Computed properties of KLi3H4Se4 (P2)

KLi3H4Se4 was derived from LiHSe (Ama2; itself a constructed crystal) by replacing 25% of the Li by Na in an ordered pattern, then replacing Na by K.

How was it computed?
Structure relaxed by HSE06 in our DFT code. Relaxed separately: r2SCAN (our DFT code) and the machine-learned potential PET-OMAD-S.

Computing times, on virtual CPUs of a shared AMD EPYC server
Method | k-points | One run
HSE06 (our DFT code) | 5×5×4 | 84 s on 4 CPUs
HSE06 (VASP) | 3×3×3 | not given
r2SCAN (our DFT code) | 5×5×4 | 90 s on 1 CPU
MS2 (GPAW) | 5×5×4 | not given
DD-r2SCANH (our DFT code) | 3×3×2 | 99 s on 1 CPU
PET-OMAD-S | n/a | under 1 s on 1 CPU
One run is the wall time to compute the 12-atom cell from scratch, at fixed geometry with those k-points, plus any analysis of its bands, orbitals and charges, which differs between methods. One run of DD-r2SCANH (our DFT code) leaves out the run for its permittivity. Semilocal runs correct the energies, forces and stresses of HSE06 (VASP) for a coarse k-mesh, and a single run's time leaves them out.

A machine-learned potential finds that this structure, once disturbed, distorts and gains at least 7 meV per atom.

Where are the atoms?
The crystal is monoclinic (P2). Its primitive cell in extended XYZ format, in Å:
12
Lattice="0 0 5.9465 0.6342 -6.2862 0 6.9539 -0.7208 0" pbc="T T T"
H 2.07 -6.119 2.6
H 1.841 -3.011 5.612
H 5.518 -0.888 2.6
H 5.747 -3.995 5.612
K 0 0 5.262
Li 0.317 -3.143 2.979
Li 3.477 -0.36 0.283
Li 3.794 -3.503 3.186
Se 2.382 -5.008 1.692
Se 2.217 -2.075 4.544
Se 5.206 -1.999 1.692
Se 5.371 -4.932 4.544

What is known of its stability?
At 0 K, PBEsol in our DFT code finds it unstable against strain.

What does the calculation predict?
Property | Method and value
Band gap (eV) | HSE06 gives 3.68, r2SCAN gives 3.12
Formation energy (eV/atom) | HSE06 gives −0.696, r2SCAN gives −0.717, PET-OMAD-S gives −0.614
Volume per atom (Å³) | HSE06 gives 21.44, r2SCAN gives 20.99, PET-OMAD-S gives 19.88
Harmonic-mean electron mass (m_e) | r2SCAN gives 0.414

In HSE06 the gap is direct; the valence edge is mainly Se p; the conduction edge is mainly Se s and Se p. The hybrid DD-r2SCANH in our DFT code disagrees on the band gap, giving 5.07 eV. HLE17 in the program VASP has no result, as it failed a test of convergence.